Relaxed structures: P41212 TeO2(110) on Pnma GeSe(100)

2 cells of TeO2(110) on 6 of GeSe(100), with [001] along [010]; the film is strained by +1.5% and −0.4% in the plane and +0.2% along its normal. The learned potential PET-MAD placed the film on the substrate, for up to three pairs of terminations. DFT then relaxed up to 6 Å on each side of the interface, with the rest of the substrate held and the rest of the film rigid, and the same atoms of each slab alone.

The interface (60 Ge, 96 O, 60 Se and 48 Te atoms), relaxed in r2SCAN+rVV10:
264
Lattice="7.5709 0 0 0 13.7133 0 0 0 61.44" pbc="T T F"
Ge 2.833 2.819 6.624
Ge 6.619 2.819 6.624
Ge 2.833 7.39 6.624
Ge 6.619 7.39 6.624
Ge 2.833 11.962 6.624
Ge 6.619 11.962 6.624
Se 0.943 4.536 6.836
Se 4.729 4.536 6.836
Se 0.943 9.107 6.836
Se 4.729 9.107 6.836
Se 0.943 13.678 6.836
Se 4.729 13.678 6.836
Se 2.837 2.262 9.097
Se 6.622 2.262 9.097
Se 2.837 6.833 9.097
Se 6.622 6.833 9.097
Se 2.837 11.404 9.097
Se 6.622 11.404 9.097
Ge 0.944 0.552 9.313
Ge 4.729 0.552 9.313
Ge 0.944 5.123 9.313
Ge 4.729 5.123 9.313
Ge 0.944 9.694 9.313
Ge 4.729 9.694 9.313
Ge 2.839 4.04 12.14
Ge 6.625 4.04 12.14
Ge 2.839 8.611 12.14
Ge 6.625 8.611 12.14
Ge 2.839 13.182 12.14
Ge 6.625 13.182 12.14
Se 0.946 2.337 12.408
Se 4.732 2.337 12.408
Se 0.946 6.908 12.408
Se 4.732 6.908 12.408
Se 0.946 11.479 12.408
Se 4.732 11.479 12.408
Se 2.839 0.052 14.637
Se 6.625 0.052 14.637
Se 2.839 4.623 14.637
Se 6.625 4.623 14.637
Se 2.839 9.194 14.637
Se 6.625 9.194 14.637
Ge 0.946 1.754 14.905
Ge 4.732 1.754 14.905
Ge 0.946 6.325 14.905
Ge 4.732 6.325 14.905
Ge 0.946 10.896 14.905
Ge 4.732 10.896 14.905
Ge 2.839 2.817 17.593
Ge 6.625 2.817 17.593
Ge 2.839 7.388 17.593
Ge 6.625 7.388 17.593
Ge 2.839 11.959 17.593
Ge 6.625 11.959 17.593
Se 0.946 4.519 17.86
Se 4.732 4.519 17.86
Se 0.946 9.091 17.86
Se 4.732 9.091 17.86
Se 0.946 13.662 17.86
Se 4.732 13.662 17.86
Se 2.839 2.234 20.089
Se 6.625 2.234 20.089
Se 2.839 6.805 20.089
Se 6.625 6.805 20.089
Se 2.839 11.376 20.089
Se 6.625 11.376 20.089
Ge 0.946 0.531 20.357
Ge 4.732 0.531 20.357
Ge 0.946 5.103 20.357
Ge 4.732 5.103 20.357
Ge 0.946 9.674 20.357
Ge 4.732 9.674 20.357
Ge 2.839 4.04 23.045
Ge 6.625 4.04 23.045
Ge 2.839 8.611 23.045
Ge 6.625 8.611 23.045
Ge 2.839 13.182 23.045
Ge 6.625 13.182 23.045
Se 0.946 2.337 23.313
Se 4.732 2.337 23.313
Se 0.946 6.908 23.313
Se 4.732 6.908 23.313
Se 0.946 11.479 23.313
Se 4.732 11.479 23.313
Se 2.839 0.052 25.541
Se 6.625 0.052 25.541
Se 2.839 4.623 25.541
Se 6.625 4.623 25.541
Se 2.839 9.194 25.541
Se 6.625 9.194 25.541
Ge 0.946 1.754 25.809
Ge 4.732 1.754 25.809
Ge 0.946 6.325 25.809
Ge 4.732 6.325 25.809
Ge 0.946 10.896 25.809
Ge 4.732 10.896 25.809
Ge 2.859 7.398 28.528
Ge 2.838 2.847 28.616
Ge 6.643 2.838 28.583
Ge 6.626 7.365 28.641
Ge 2.856 11.957 28.645
Ge 6.621 11.953 28.609
Se 0.95 4.547 28.747
Se 0.952 9.104 28.726
Se 4.749 4.549 28.833
Se 4.742 9.108 28.834
Se 0.953 13.674 28.808
Se 4.737 13.677 28.85
Se 2.857 6.822 31.019
Se 2.835 2.265 31.128
Se 6.629 2.258 31.096
Se 6.648 6.854 31.138
Se 2.839 11.38 31.135
Se 6.646 11.358 31.092
Ge 0.967 9.622 31.187
Ge 0.932 0.548 31.253
Ge 4.743 0.54 31.324
Ge 0.973 5.118 31.303
Ge 4.76 5.123 31.307
Ge 4.741 9.654 31.319
O 1.376 5.651 33.866
O 0.749 12.422 34.342
Te 1.987 0.073 34.405
Te 0.657 3.458 34.434
Te 2.184 7.217 34.444
Te 0.477 10.281 34.481
O 0.632 1.381 34.577
O 0.57 8.169 34.67
O 6.801 3.851 35.522
O 2.12 3.429 35.571
O 2.003 10.269 35.551
O 6.574 10.526 35.556
O 5.386 0.561 36.244
O 2.483 13.584 36.233
O 2.496 6.678 36.254
O 5.371 7.433 36.257
O 4.487 4.909 37.078
O 4.45 11.746 37.088
Te 4.099 0.165 37.441
O 3.543 9.057 37.404
O 3.588 2.208 37.456
Te 4.095 7.014 37.46
Te 5.862 3.739 37.589
Te 5.827 10.568 37.587
Te 2.161 3.42 37.687
Te 2.138 10.278 37.685
Te 0.096 0.141 37.761
O 0.695 2.245 37.837
Te 0.1 7.012 37.771
O 0.67 9.102 37.856
O 7.175 11.837 38.013
O 7.187 4.993 38.089
O 6.27 0.645 38.95
O 1.504 6.635 38.981
O 6.276 7.508 38.962
O 1.487 13.469 38.979
O 5.266 3.923 39.601
O 5.273 10.808 39.634
O 2.442 10.026 39.741
O 2.433 3.168 39.761
O 4.356 1.502 40.672
O 3.461 5.636 40.682
O 4.356 8.358 40.672
O 3.461 12.493 40.682
Te 3.906 3.564 40.873
Te 3.906 10.42 40.873
Te 5.803 0.314 41.021
Te 2.014 6.825 41.021
Te 5.803 7.171 41.021
Te 2.014 13.681 41.021
Te 0.117 3.571 41.202
Te 0.117 10.428 41.202
O 7.197 1.513 41.45
O 0.618 5.627 41.447
O 7.197 8.37 41.45
O 0.618 12.483 41.447
O 1.542 3.098 42.362
O 6.262 4.059 42.355
O 1.542 9.955 42.362
O 6.262 10.915 42.355
O 5.339 0.47 43.075
O 2.478 6.656 43.075
O 5.339 7.326 43.075
O 2.478 13.512 43.075
O 3.461 2.208 44.065
O 4.356 4.93 44.054
O 3.461 9.064 44.065
O 4.356 11.787 44.054
Te 3.906 0.135 44.255
Te 3.906 6.992 44.255
Te 2.014 3.396 44.404
Te 5.803 3.743 44.404
Te 2.014 10.253 44.404
Te 5.803 10.599 44.404
Te 0.117 0.143 44.585
Te 0.117 6.999 44.585
O 0.618 2.198 44.829
O 7.197 4.941 44.833
O 0.618 9.055 44.829
O 7.197 11.798 44.833
O 6.262 0.63 45.738
O 1.542 6.526 45.745
O 6.262 7.487 45.738
O 1.542 13.383 45.745
O 2.478 3.227 46.458
O 5.339 3.898 46.458
O 2.478 10.084 46.458
O 5.339 10.755 46.458
O 4.356 1.502 47.437
O 3.461 5.636 47.448
O 4.356 8.358 47.437
O 3.461 12.493 47.448
Te 3.906 3.564 47.638
Te 3.906 10.42 47.638
Te 5.803 0.314 47.787
Te 2.014 6.825 47.787
Te 5.803 7.171 47.787
Te 2.014 13.681 47.787
Te 0.117 3.571 47.967
Te 0.117 10.428 47.967
O 7.197 1.513 48.215
O 0.618 5.627 48.212
O 7.197 8.37 48.215
O 0.618 12.483 48.212
O 6.217 4.022 49.075
O 6.217 10.878 49.075
O 1.48 3.165 49.219
O 1.48 10.022 49.219
O 5.287 0.433 49.826
O 5.287 7.29 49.826
O 2.461 6.538 49.854
O 2.461 13.394 49.854
O 3.438 2.15 50.754
O 3.438 9.006 50.754
O 4.434 4.865 50.997
O 4.434 11.722 50.997
Te 3.874 0.12 51.06
Te 3.874 6.977 51.06
Te 5.925 3.707 51.153
Te 5.925 10.564 51.153
Te 2.083 3.393 51.269
Te 2.083 10.249 51.269
Te 0.321 0.109 51.352
Te 0.321 6.965 51.352
O 7.338 4.923 51.453
O 7.338 11.78 51.453
O 0.707 2.2 51.751
O 0.707 9.057 51.751
O 1.649 6.529 52.512
O 1.649 13.386 52.512
O 6.284 0.477 52.581
O 6.284 7.334 52.581
O 2.899 3.282 53.292
O 5.831 3.639 53.276
O 2.899 10.139 53.292
O 5.831 10.496 53.276
O 4.383 5.773 54.136
O 4.383 12.63 54.136
Te 5.848 0.074 54.396
Te 4.341 3.632 54.4
Te 5.848 6.931 54.396
Te 4.341 10.489 54.4
O 4.773 1.55 54.783
O 4.773 8.406 54.783

The strained slab of P41212 TeO2(110) alone (96 O and 48 Te atoms), relaxed in r2SCAN+rVV10:
144
Lattice="7.5709 0 0 0 13.7133 0 0 0 34.56" pbc="T T F"
O 1.111 5.56 6.923
O 1.111 12.416 6.922
Te 2.107 0.216 7.307
Te 0.604 3.488 7.315
Te 2.106 7.072 7.307
Te 0.604 10.344 7.315
O 0.627 1.343 7.52
O 0.626 8.2 7.52
O 2.091 3.422 8.429
O 6.752 3.837 8.425
O 2.091 10.279 8.429
O 6.752 10.693 8.425
O 5.415 0.577 9.14
O 2.521 6.694 9.126
O 5.415 7.434 9.14
O 2.522 13.551 9.126
O 4.502 4.911 9.963
O 4.502 11.768 9.963
Te 4.129 0.169 10.336
O 3.592 2.207 10.297
Te 4.129 7.025 10.336
O 3.592 9.063 10.298
Te 5.884 3.739 10.457
Te 5.884 10.596 10.457
Te 0.125 0.155 10.643
Te 2.176 3.422 10.552
Te 0.125 7.012 10.643
Te 2.177 10.279 10.552
O 0.707 2.25 10.72
O 0.707 9.107 10.72
O 7.209 4.998 10.955
O 7.209 11.855 10.956
O 6.301 0.66 11.832
O 6.301 7.516 11.832
O 1.527 6.636 11.854
O 1.527 13.493 11.855
O 5.298 3.93 12.489
O 5.298 10.787 12.489
O 2.467 3.171 12.621
O 2.467 10.028 12.621
O 4.385 1.501 13.544
O 4.385 8.358 13.544
O 3.49 5.635 13.555
O 3.49 12.492 13.555
Te 3.935 3.563 13.745
Te 3.935 10.42 13.745
Te 5.832 0.314 13.893
Te 2.042 6.824 13.893
Te 5.832 7.17 13.893
Te 2.042 13.681 13.893
Te 0.146 3.571 14.074
Te 0.146 10.427 14.074
O 7.225 1.512 14.322
O 0.647 5.626 14.319
O 7.225 8.369 14.322
O 0.647 12.483 14.319
O 1.571 3.098 15.234
O 6.291 4.058 15.227
O 1.571 9.954 15.234
O 6.291 10.915 15.227
O 5.367 0.469 15.947
O 2.507 6.655 15.947
O 5.367 7.326 15.947
O 2.507 13.512 15.947
O 3.49 2.207 16.937
O 4.385 4.929 16.927
O 3.49 9.064 16.937
O 4.385 11.786 16.927
Te 3.935 0.135 17.128
Te 3.935 6.992 17.128
Te 2.042 3.396 17.276
Te 5.832 3.742 17.276
Te 2.042 10.252 17.276
Te 5.832 10.599 17.276
Te 0.146 0.142 17.457
Te 0.146 6.999 17.457
O 0.647 2.198 17.701
O 7.225 4.941 17.705
O 0.647 9.055 17.701
O 7.225 11.797 17.705
O 6.291 0.63 18.61
O 1.571 6.526 18.617
O 6.291 7.487 18.61
O 1.571 13.383 18.617
O 2.507 3.227 19.33
O 5.367 3.897 19.33
O 2.507 10.083 19.33
O 5.367 10.754 19.33
O 4.385 1.501 20.309
O 3.49 5.635 20.32
O 4.385 8.358 20.309
O 3.49 12.492 20.32
Te 3.935 3.563 20.51
Te 3.935 10.42 20.51
Te 5.832 0.314 20.659
Te 2.042 6.824 20.659
Te 5.832 7.17 20.659
Te 2.042 13.681 20.659
Te 0.146 3.571 20.839
Te 0.146 10.427 20.839
O 7.225 1.512 21.088
O 0.647 5.626 21.084
O 7.225 8.369 21.088
O 0.647 12.483 21.084
O 6.246 4.021 21.947
O 6.246 10.878 21.947
O 1.509 3.165 22.091
O 1.509 10.022 22.091
O 5.316 0.432 22.698
O 2.489 6.537 22.726
O 5.316 7.289 22.698
O 2.489 13.394 22.726
O 3.467 2.149 23.627
O 3.467 9.006 23.627
Te 3.902 0.12 23.932
O 4.462 4.865 23.869
Te 3.902 6.977 23.932
O 4.462 11.722 23.869
Te 5.953 3.707 24.025
Te 5.953 10.564 24.025
Te 2.112 3.392 24.141
Te 2.112 10.249 24.141
Te 0.349 0.108 24.224
Te 0.349 6.965 24.224
O 7.366 4.922 24.325
O 7.366 11.779 24.325
O 0.736 2.199 24.623
O 0.736 9.056 24.623
O 1.677 6.529 25.384
O 1.677 13.385 25.384
O 6.312 0.477 25.453
O 6.312 7.333 25.453
O 5.859 3.639 26.148
O 5.859 10.496 26.148
O 2.928 3.282 26.164
O 2.928 10.139 26.164
O 4.411 5.773 27.008
O 4.411 12.629 27.008
Te 5.877 0.074 27.268
Te 4.37 3.632 27.272
Te 5.877 6.93 27.268
Te 4.37 10.489 27.272
O 4.801 1.549 27.656
O 4.801 8.406 27.656

The interface (60 Ge, 96 O, 60 Se and 48 Te atoms), relaxed in r2SCAN+rVV10:
264
Lattice="7.5709 0 0 0 13.7133 0 0 0 64" pbc="T T F"
Ge 2.833 2.819 7.714
Ge 6.619 2.819 7.714
Ge 2.833 7.39 7.714
Ge 6.619 7.39 7.714
Ge 2.833 11.962 7.714
Ge 6.619 11.962 7.714
Se 0.943 4.536 7.926
Se 4.729 4.536 7.926
Se 0.943 9.107 7.926
Se 4.729 9.107 7.926
Se 0.943 13.678 7.926
Se 4.729 13.678 7.926
Se 2.837 2.262 10.187
Se 6.622 2.262 10.187
Se 2.837 6.833 10.187
Se 6.622 6.833 10.187
Se 2.837 11.404 10.187
Se 6.622 11.404 10.187
Ge 0.944 0.552 10.402
Ge 4.729 0.552 10.402
Ge 0.944 5.123 10.402
Ge 4.729 5.123 10.402
Ge 0.944 9.694 10.402
Ge 4.729 9.694 10.402
Ge 2.839 4.04 13.23
Ge 6.625 4.04 13.23
Ge 2.839 8.611 13.23
Ge 6.625 8.611 13.23
Ge 2.839 13.182 13.23
Ge 6.625 13.182 13.23
Se 0.946 2.337 13.498
Se 4.732 2.337 13.498
Se 0.946 6.908 13.498
Se 4.732 6.908 13.498
Se 0.946 11.479 13.498
Se 4.732 11.479 13.498
Se 2.839 0.052 15.726
Se 6.625 0.052 15.726
Se 2.839 4.623 15.726
Se 6.625 4.623 15.726
Se 2.839 9.194 15.726
Se 6.625 9.194 15.726
Ge 0.946 1.754 15.994
Ge 4.732 1.754 15.994
Ge 0.946 6.325 15.994
Ge 4.732 6.325 15.994
Ge 0.946 10.896 15.994
Ge 4.732 10.896 15.994
Ge 2.839 2.817 18.682
Ge 6.625 2.817 18.682
Ge 2.839 7.388 18.682
Ge 6.625 7.388 18.682
Ge 2.839 11.959 18.682
Ge 6.625 11.959 18.682
Se 0.946 4.519 18.95
Se 4.732 4.519 18.95
Se 0.946 9.091 18.95
Se 4.732 9.091 18.95
Se 0.946 13.662 18.95
Se 4.732 13.662 18.95
Se 2.839 2.234 21.178
Se 6.625 2.234 21.178
Se 2.839 6.805 21.178
Se 6.625 6.805 21.178
Se 2.839 11.376 21.178
Se 6.625 11.376 21.178
Ge 0.946 0.531 21.446
Ge 4.732 0.531 21.446
Ge 0.946 5.103 21.446
Ge 4.732 5.103 21.446
Ge 0.946 9.674 21.446
Ge 4.732 9.674 21.446
Ge 2.839 4.04 24.134
Ge 6.625 4.04 24.134
Ge 2.839 8.611 24.134
Ge 6.625 8.611 24.134
Ge 2.839 13.182 24.134
Ge 6.625 13.182 24.134
Se 0.946 2.337 24.402
Se 4.732 2.337 24.402
Se 0.946 6.908 24.402
Se 4.732 6.908 24.402
Se 0.946 11.479 24.402
Se 4.732 11.479 24.402
Se 2.839 0.052 26.63
Se 6.625 0.052 26.63
Se 2.839 4.623 26.63
Se 6.625 4.623 26.63
Se 2.839 9.194 26.63
Se 6.625 9.194 26.63
Ge 0.946 1.754 26.898
Ge 4.732 1.754 26.898
Ge 0.946 6.325 26.898
Ge 4.732 6.325 26.898
Ge 0.946 10.896 26.898
Ge 4.732 10.896 26.898
Ge 6.616 7.532 29.649
Ge 2.86 2.877 29.712
Ge 2.904 7.537 29.672
Ge 2.921 12.006 29.748
Ge 6.663 2.855 29.765
Se 4.759 9.203 29.818
Ge 6.585 11.969 29.817
Se 4.769 4.593 29.91
Se 0.97 9.237 29.908
Se 0.964 13.693 29.85
Se 0.974 4.584 29.953
Se 4.753 0.029 30.053
Se 2.836 2.313 32.212
Se 2.887 6.911 32.209
Se 6.676 6.913 32.19
Ge 0.968 0.513 32.281
Se 6.669 2.289 32.276
Ge 4.801 5.217 32.345
Se 2.846 11.43 32.268
Se 6.66 11.505 32.327
Ge 0.985 5.199 32.412
Ge 0.926 9.768 32.359
Ge 4.741 0.649 32.555
Ge 4.792 9.735 32.742
O 4.663 10.183 34.685
O 4.51 2.361 35.166
Te 3.728 3.947 35.441
Te 1.494 8.447 35.483
Te 3.554 11.431 35.477
Te 1.257 1.51 35.574
O 1.941 10.381 35.577
O 1.902 3.323 35.842
O 7.322 1.71 36.623
O 2.812 7.745 36.578
O 0.019 8.55 36.58
O 2.38 0.535 36.683
O 3.884 4.236 37.344
O 3.908 10.991 37.29
O 6.712 4.941 37.422
O 6.712 11.9 37.391
O 4.62 13.516 38.18
O 4.753 6.723 38.267
O 5.672 9.444 38.401
O 5.554 2.559 38.53
Te 5.346 4.675 38.589
Te 5.377 11.515 38.552
Te 3.259 0.97 38.712
Te 6.998 1.383 38.695
Te 3.342 7.879 38.706
Te 7.083 8.243 38.679
Te 1.373 4.612 38.833
Te 1.392 11.495 38.864
O 1.912 6.691 39.035
O 0.859 2.564 39.06
O 0.911 9.439 39.092
O 1.867 13.513 39.249
O 2.765 4.17 40.047
O 7.529 11.876 40.044
O 7.567 5.071 40.054
O 2.791 11.02 40.05
O 3.816 0.785 40.692
O 3.784 7.624 40.74
O 6.625 8.349 40.74
O 6.655 1.492 40.79
O 4.753 3.216 41.748
O 5.648 5.938 41.737
O 4.753 10.073 41.748
O 5.648 12.795 41.737
Te 5.198 1.144 41.938
Te 5.198 8 41.938
Te 3.305 4.405 42.087
Te 7.095 4.751 42.086
Te 3.305 11.261 42.087
Te 7.095 11.608 42.086
Te 1.409 1.151 42.267
Te 1.409 8.008 42.267
O 1.91 3.207 42.512
O 0.917 5.95 42.515
O 1.91 10.063 42.512
O 0.917 12.806 42.515
O 2.834 0.678 43.427
O 7.554 1.639 43.42
O 2.834 7.535 43.427
O 7.554 8.496 43.42
O 3.769 4.236 44.14
O 6.63 4.906 44.141
O 3.769 11.092 44.14
O 6.63 11.763 44.141
O 5.648 2.51 45.12
O 4.753 6.644 45.131
O 5.648 9.367 45.12
O 4.753 13.501 45.131
Te 5.198 4.572 45.321
Te 5.198 11.429 45.321
Te 3.305 0.976 45.469
Te 7.095 1.323 45.469
Te 3.305 7.833 45.469
Te 7.095 8.179 45.469
Te 1.409 4.58 45.65
Te 1.409 11.436 45.65
O 0.917 2.521 45.898
O 1.91 6.635 45.895
O 0.917 9.378 45.898
O 1.91 13.492 45.895
O 2.834 4.106 46.81
O 7.554 5.067 46.803
O 2.834 10.963 46.81
O 7.554 11.924 46.803
O 3.769 0.807 47.523
O 6.63 1.478 47.524
O 3.769 7.664 47.523
O 6.63 8.335 47.524
O 4.753 3.216 48.514
O 5.648 5.938 48.503
O 4.753 10.073 48.514
O 5.648 12.795 48.503
Te 5.198 1.144 48.704
Te 5.198 8 48.704
Te 3.305 4.405 48.852
Te 7.095 4.751 48.852
Te 3.305 11.261 48.852
Te 7.095 11.608 48.852
Te 1.409 1.151 49.033
Te 1.409 8.008 49.033
O 1.91 3.207 49.278
O 0.917 5.95 49.281
O 1.91 10.063 49.278
O 0.917 12.806 49.281
O 2.858 0.765 50.196
O 0.006 1.572 50.236
O 2.858 7.621 50.196
O 0.006 8.429 50.236
O 3.739 4.158 50.897
O 6.565 4.898 50.89
O 3.739 11.014 50.897
O 6.565 11.755 50.89
O 5.619 2.433 51.858
O 4.704 6.573 51.898
O 5.619 9.29 51.858
O 4.704 13.43 51.898
Te 5.156 4.507 52.114
Te 5.156 11.364 52.114
Te 3.265 0.893 52.291
Te 7.072 1.267 52.262
Te 3.265 7.75 52.291
Te 7.072 8.123 52.262
Te 1.562 4.461 52.379
Te 1.562 11.318 52.379
O 1.835 6.553 52.503
O 1.835 13.409 52.503
O 0.874 2.444 52.768
O 0.874 9.301 52.768
O 2.94 4.112 53.527
O 2.94 10.969 53.527
O 0.105 4.987 53.633
O 0.105 11.844 53.633
O 6.428 1.44 54.346
O 6.428 8.297 54.346
O 3.67 0.573 54.38
O 3.67 7.43 54.38
O 5.605 5.558 55.239
O 5.605 12.415 55.239
Te 5.187 0.601 55.449
Te 5.187 7.458 55.449
Te 7.428 4.823 55.539
Te 7.428 11.68 55.539
O 0.593 6.305 56.246
O 0.593 13.161 56.246

The strained slab of P41212 TeO2(110) alone (96 O and 48 Te atoms), relaxed in r2SCAN+rVV10:
144
Lattice="7.5709 0 0 0 13.7133 0 0 0 34.56" pbc="T T F"
O 4.388 2.886 6.516
O 4.371 9.766 6.5
Te 3.618 4.319 7.249
Te 1.393 1.661 7.333
Te 1.402 8.533 7.332
Te 3.611 11.196 7.25
O 1.835 3.55 7.553
O 1.829 10.426 7.559
O 2.625 0.804 8.408
O 7.458 1.695 8.394
O 2.637 7.68 8.405
O 7.466 8.554 8.393
O 3.899 4.138 9.138
O 3.903 10.994 9.135
O 6.707 4.981 9.208
O 6.71 11.841 9.209
O 4.676 6.683 10.006
O 4.675 13.539 10.006
O 5.623 2.565 10.283
O 5.626 9.422 10.279
Te 5.358 4.661 10.376
Te 5.361 11.517 10.375
Te 3.313 1.005 10.519
Te 7.054 1.378 10.488
Te 3.315 7.863 10.518
Te 7.057 8.236 10.486
Te 1.388 4.625 10.653
Te 1.389 11.483 10.654
O 0.896 2.568 10.874
O 1.89 6.682 10.913
O 0.898 9.425 10.875
O 1.889 13.538 10.921
O 2.784 4.172 11.854
O 7.558 5.044 11.857
O 2.785 11.028 11.855
O 7.558 11.9 11.858
O 3.813 0.754 12.522
O 3.812 7.609 12.523
O 6.654 1.473 12.571
O 6.653 8.329 12.569
O 5.66 5.923 13.544
O 5.66 12.78 13.544
O 4.765 3.201 13.555
O 4.765 10.058 13.555
Te 5.21 1.129 13.745
Te 5.21 7.985 13.745
Te 3.317 4.39 13.893
Te 7.107 4.736 13.893
Te 3.317 11.246 13.893
Te 7.107 11.593 13.893
Te 1.421 1.136 14.074
Te 1.421 7.993 14.074
O 1.922 3.192 14.319
O 0.929 5.935 14.322
O 1.922 10.048 14.319
O 0.929 12.791 14.322
O 2.846 0.663 15.234
O 7.566 1.624 15.227
O 2.846 7.52 15.234
O 7.566 8.48 15.227
O 3.782 4.221 15.947
O 6.642 4.891 15.947
O 3.782 11.077 15.947
O 6.642 11.748 15.947
O 5.66 2.495 16.927
O 4.765 6.629 16.937
O 5.66 9.352 16.927
O 4.765 13.486 16.937
Te 5.21 4.557 17.128
Te 5.21 11.414 17.128
Te 3.317 0.961 17.276
Te 7.107 1.308 17.276
Te 3.317 7.818 17.276
Te 7.107 8.164 17.276
Te 1.421 4.564 17.457
Te 1.421 11.421 17.457
O 0.929 2.506 17.705
O 1.922 6.62 17.701
O 0.929 9.363 17.705
O 1.922 13.477 17.701
O 2.846 4.091 18.617
O 7.566 5.052 18.61
O 2.846 10.948 18.617
O 7.566 11.909 18.61
O 3.782 0.792 19.33
O 6.642 1.463 19.33
O 3.782 7.649 19.33
O 6.642 8.32 19.33
O 4.765 3.201 20.32
O 5.66 5.923 20.309
O 4.765 10.058 20.32
O 5.66 12.78 20.309
Te 5.21 1.129 20.51
Te 5.21 7.985 20.51
Te 3.317 4.39 20.659
Te 7.107 4.736 20.659
Te 3.317 11.246 20.659
Te 7.107 11.593 20.659
Te 1.421 1.136 20.84
Te 1.421 7.993 20.84
O 1.922 3.192 21.084
O 0.929 5.935 21.088
O 1.922 10.048 21.084
O 0.929 12.791 21.088
O 2.87 0.75 22.003
O 0.019 1.557 22.043
O 2.87 7.606 22.003
O 0.019 8.414 22.043
O 3.751 4.143 22.704
O 6.577 4.883 22.697
O 3.751 10.999 22.704
O 6.577 11.74 22.697
O 5.631 2.418 23.665
O 4.716 6.558 23.704
O 5.631 9.275 23.665
O 4.716 13.415 23.704
Te 5.168 4.492 23.92
Te 5.168 11.349 23.92
Te 3.277 0.878 24.098
Te 7.084 1.252 24.069
Te 3.277 7.735 24.098
Te 7.084 8.108 24.069
Te 1.574 4.446 24.185
Te 1.574 11.303 24.185
O 1.847 6.537 24.309
O 1.847 13.394 24.309
O 0.886 2.429 24.575
O 0.886 9.285 24.575
O 2.953 4.097 25.333
O 2.953 10.953 25.333
O 0.117 4.972 25.439
O 0.117 11.829 25.439
O 3.683 0.558 26.187
O 6.44 1.425 26.152
O 3.683 7.415 26.187
O 6.44 8.281 26.152
O 5.617 5.543 27.046
O 5.617 12.4 27.046
Te 5.199 0.586 27.256
Te 7.44 4.808 27.346
Te 5.199 7.443 27.256
Te 7.44 11.665 27.346
O 0.605 6.29 28.053
O 0.605 13.146 28.053
